Relaxed crystal structures

Ta2MoC2 (P63/mmc), relaxed in r2SCAN:
{"group": "P6_3/mmc", "cell": {"a": 3.086, "c": 14.946}, "sites": [["Ta", "4f", "1/3", "2/3", 0.5787], ["Mo", "2c", "1/3", "2/3", 0.25], ["C", "4e", 0, 0, 0.1619]]}

Ta2MoC2 (I4/mmm), relaxed in r2SCAN:
{"group": "I4/mmm", "cell": {"a": 3.14, "c": 12.54}, "sites": [["Mo", "2a", 0, 0, 0], ["C", "4e", 0, 0, 0.1677], ["Ta", "4e", 0, 0, 0.3383]]}

Ta2MoC2 (Immm), relaxed in r2SCAN:
{"group": "Immm", "cell": {"a": 3.078, "b": 9.07, "c": 4.429}, "sites": [["Mo", "2a", 0, 0, 0], ["Ta", "4g", 0, 0.3318, 0], ["C", "4h", 0, 0.3301, 0.5]]}

Ta2MoC2 (R3m), relaxed in r2SCAN:
{"group": "R3m", "cell": {"a": 3.105, "c": 22.131}, "sites": [["Ta", "3a", 0, 0, 0], ["Ta", "3a", 0, 0, 0.2181], ["Mo", "3a", 0, 0, 0.7778], ["C", "3a", 0, 0, 0.3936], ["C", "3a", 0, 0, 0.6073]]}

Ta2MoC2 (P4/m), relaxed in r2SCAN:
{"group": "P4/m", "cell": {"a": 6.919, "c": 12.959}, "sites": [["Mo", "1a", 0, 0, 0], ["Mo", "4j", 0.2266, 0.4093, 0], ["Mo", "2h", 0.5, 0.5, 0.1602], ["Ta", "8l", 0.6959, 0.8947, 0.1543], ["C", "8l", 0.199, 0.4018, 0.1616], ["Mo", "2g", 0, 0, 0.3307], ["Ta", "8l", 0.1946, 0.3939, 0.3286], ["C", "8l", 0.6993, 0.9015, 0.326], ["Mo", "1d", 0.5, 0.5, 0.5], ["Ta", "4k", 0.6966, 0.8947, 0.5], ["C", "4k", 0.1995, 0.4019, 0.5]]}

Ta2MoC2 (P4/nmm), relaxed in r2SCAN:
{"group": "P4/nmm", "origin": 2, "cell": {"a": 3.152, "c": 96.86}, "sites": [["Mo", "2c", 0.25, 0.25, 0.0083], ["Mo", "2c", 0.25, 0.25, 0.9758], ["Mo", "2c", 0.25, 0.25, 0.0408], ["Mo", "2c", 0.25, 0.25, 0.9433], ["Mo", "2c", 0.25, 0.25, 0.0734], ["Mo", "2c", 0.25, 0.25, 0.9108], ["Mo", "2c", 0.25, 0.25, 0.106], ["Mo", "2c", 0.25, 0.25, 0.8788], ["Ta", "2c", 0.25, 0.25, 0.1419], ["C", "2c", 0.25, 0.25, 0.8572], ["C", "2c", 0.25, 0.25, 0.1651], ["Ta", "2c", 0.25, 0.25, 0.835], ["Ta", "2c", 0.25, 0.25, 0.1887], ["C", "2c", 0.25, 0.25, 0.8119], ["C", "2c", 0.25, 0.25, 0.2115], ["Ta", "2c", 0.25, 0.25, 0.7888], ["Ta", "2c", 0.25, 0.25, 0.2343], ["C", "2c", 0.25, 0.25, 0.7654], ["C", "2c", 0.25, 0.25, 0.2574], ["Ta", "2c", 0.25, 0.25, 0.7422], ["Ta", "2c", 0.25, 0.25, 0.2805], ["C", "2c", 0.25, 0.25, 0.7192], ["C", "2c", 0.25, 0.25, 0.3038], ["Ta", "2c", 0.25, 0.25, 0.6963], ["Ta", "2c", 0.25, 0.25, 0.327], ["C", "2c", 0.25, 0.25, 0.6733], ["C", "2c", 0.25, 0.25, 0.35], ["Ta", "2c", 0.25, 0.25, 0.6502], ["Ta", "2c", 0.25, 0.25, 0.373], ["C", "2c", 0.25, 0.25, 0.627], ["C", "2c", 0.25, 0.25, 0.396], ["Ta", "2c", 0.25, 0.25, 0.6038], ["Ta", "2c", 0.25, 0.25, 0.419], ["C", "2c", 0.25, 0.25, 0.5807], ["C", "2c", 0.25, 0.25, 0.4422], ["Ta", "2c", 0.25, 0.25, 0.5576], ["Ta", "2c", 0.25, 0.25, 0.4654], ["C", "2c", 0.25, 0.25, 0.5347], ["C", "2c", 0.25, 0.25, 0.4885], ["Ta", "2c", 0.25, 0.25, 0.5117]]}

Ta2MoC2 (P4/nmm), relaxed in r2SCAN:
{"group": "P4/nmm", "origin": 2, "cell": {"a": 3.153, "c": 24.289}, "sites": [["Mo", "2c", 0.25, 0.25, 0.0342], ["Mo", "2c", 0.25, 0.25, 0.9062], ["Ta", "2c", 0.25, 0.25, 0.1772], ["C", "2c", 0.25, 0.25, 0.8194], ["C", "2c", 0.25, 0.25, 0.2694], ["Ta", "2c", 0.25, 0.25, 0.7308], ["Ta", "2c", 0.25, 0.25, 0.363], ["C", "2c", 0.25, 0.25, 0.6384], ["C", "2c", 0.25, 0.25, 0.454], ["Ta", "2c", 0.25, 0.25, 0.546]]}

Ta2MoC2 (P4/nmm), relaxed in r2SCAN:
{"group": "P4/nmm", "origin": 2, "cell": {"a": 3.161, "c": 12.144}, "sites": [["Mo", "2c", 0.25, 0.25, 0.0578], ["Ta", "2c", 0.25, 0.25, 0.7754], ["C", "2c", 0.25, 0.25, 0.2291], ["Ta", "2c", 0.25, 0.25, 0.4048], ["C", "2c", 0.25, 0.25, 0.5921]]}

Ta4MoC4 (P4/nmm), relaxed in r2SCAN:
{"group": "P4/nmm", "origin": 2, "cell": {"a": 3.156, "c": 21.093}, "sites": [["Mo", "2c", 0.25, 0.25, 0.033], ["Ta", "2c", 0.25, 0.25, 0.8706], ["C", "2c", 0.25, 0.25, 0.1321], ["Ta", "2c", 0.25, 0.25, 0.2343], ["C", "2c", 0.25, 0.25, 0.7651], ["Ta", "2c", 0.25, 0.25, 0.6577], ["C", "2c", 0.25, 0.25, 0.3409], ["Ta", "2c", 0.25, 0.25, 0.4473], ["C", "2c", 0.25, 0.25, 0.5531]]}

Ta2MoC2 (P4/mmm), relaxed in r2SCAN:
{"group": "P4/mmm", "cell": {"a": 3.16, "c": 24.302}, "sites": [["Ta", "1a", 0, 0, 0], ["C", "1c", 0.5, 0.5, 0], ["Ta", "2h", 0.5, 0.5, 0.0936], ["C", "2g", 0, 0, 0.0893], ["Mo", "2g", 0, 0, 0.1762], ["Mo", "2h", 0.5, 0.5, 0.2329], ["Ta", "2g", 0, 0, 0.3178], ["C", "2h", 0.5, 0.5, 0.3183], ["Ta", "2h", 0.5, 0.5, 0.4073], ["C", "2g", 0, 0, 0.4085], ["Ta", "1b", 0, 0, 0.5], ["C", "1d", 0.5, 0.5, 0.5]]}

Ta2MoC2 (I4/mmm), relaxed in r2SCAN:
{"group": "I4/mmm", "cell": {"a": 3.15, "c": 36.562}, "sites": [["Mo", "2a", 0, 0, 0], ["Mo", "4e", 0, 0, 0.4585], ["Ta", "4e", 0, 0, 0.0958], ["C", "4e", 0, 0, 0.4011], ["Ta", "4e", 0, 0, 0.3422], ["C", "4e", 0, 0, 0.1577], ["Ta", "4e", 0, 0, 0.2205], ["C", "4e", 0, 0, 0.2812]]}

Ta2MoC2 (P4mm), relaxed in r2SCAN:
{"group": "P4mm", "cell": {"a": 3.158, "c": 12.264}, "sites": [["Ta", "1a", 0, 0, 0.064], ["Mo", "1b", 0.5, 0.5, 0.9411], ["Mo", "1b", 0.5, 0.5, 0.2348], ["C", "1a", 0, 0, 0.2342], ["Ta", "1a", 0, 0, 0.4085], ["C", "1b", 0.5, 0.5, 0.4134], ["Ta", "1b", 0.5, 0.5, 0.5992], ["C", "1a", 0, 0, 0.5954], ["Ta", "1a", 0, 0, 0.7783], ["C", "1b", 0.5, 0.5, 0.7717]]}

Ta5MoC4 (P4mm), relaxed in r2SCAN:
{"group": "P4mm", "cell": {"a": 3.179, "c": 12.245}, "sites": [["Ta", "1a", 0, 0, 0.064], ["Mo", "1b", 0.5, 0.5, 0.9479], ["Ta", "1b", 0.5, 0.5, 0.2383], ["C", "1a", 0, 0, 0.24], ["Ta", "1a", 0, 0, 0.4152], ["C", "1b", 0.5, 0.5, 0.419], ["Ta", "1b", 0.5, 0.5, 0.604], ["C", "1a", 0, 0, 0.6019], ["Ta", "1a", 0, 0, 0.7846], ["C", "1b", 0.5, 0.5, 0.7775]]}

Ta2MoC2 (Fddd), relaxed in r2SCAN:
{"group": "Fddd", "origin": 2, "cell": {"a": 8.727, "b": 6.138, "c": 18.613}, "sites": [["C", "16g", 0.125, 0.125, 0.0438], ["C", "16g", 0.125, 0.125, 0.3732], ["Mo", "16f", 0.125, 0.3707, 0.125], ["Ta", "32h", 0.1214, 0.3749, 0.4563]]}

Ta3C2 (P4/nmm), relaxed in r2SCAN:
{"group": "P4/nmm", "origin": 2, "cell": {"a": 3.183, "c": 12.477}, "sites": [["Ta", "2c", 0.25, 0.25, 0.0632], ["Ta", "2c", 0.25, 0.25, 0.7676], ["C", "2c", 0.25, 0.25, 0.2357], ["Ta", "2c", 0.25, 0.25, 0.4069], ["C", "2c", 0.25, 0.25, 0.5898]]}
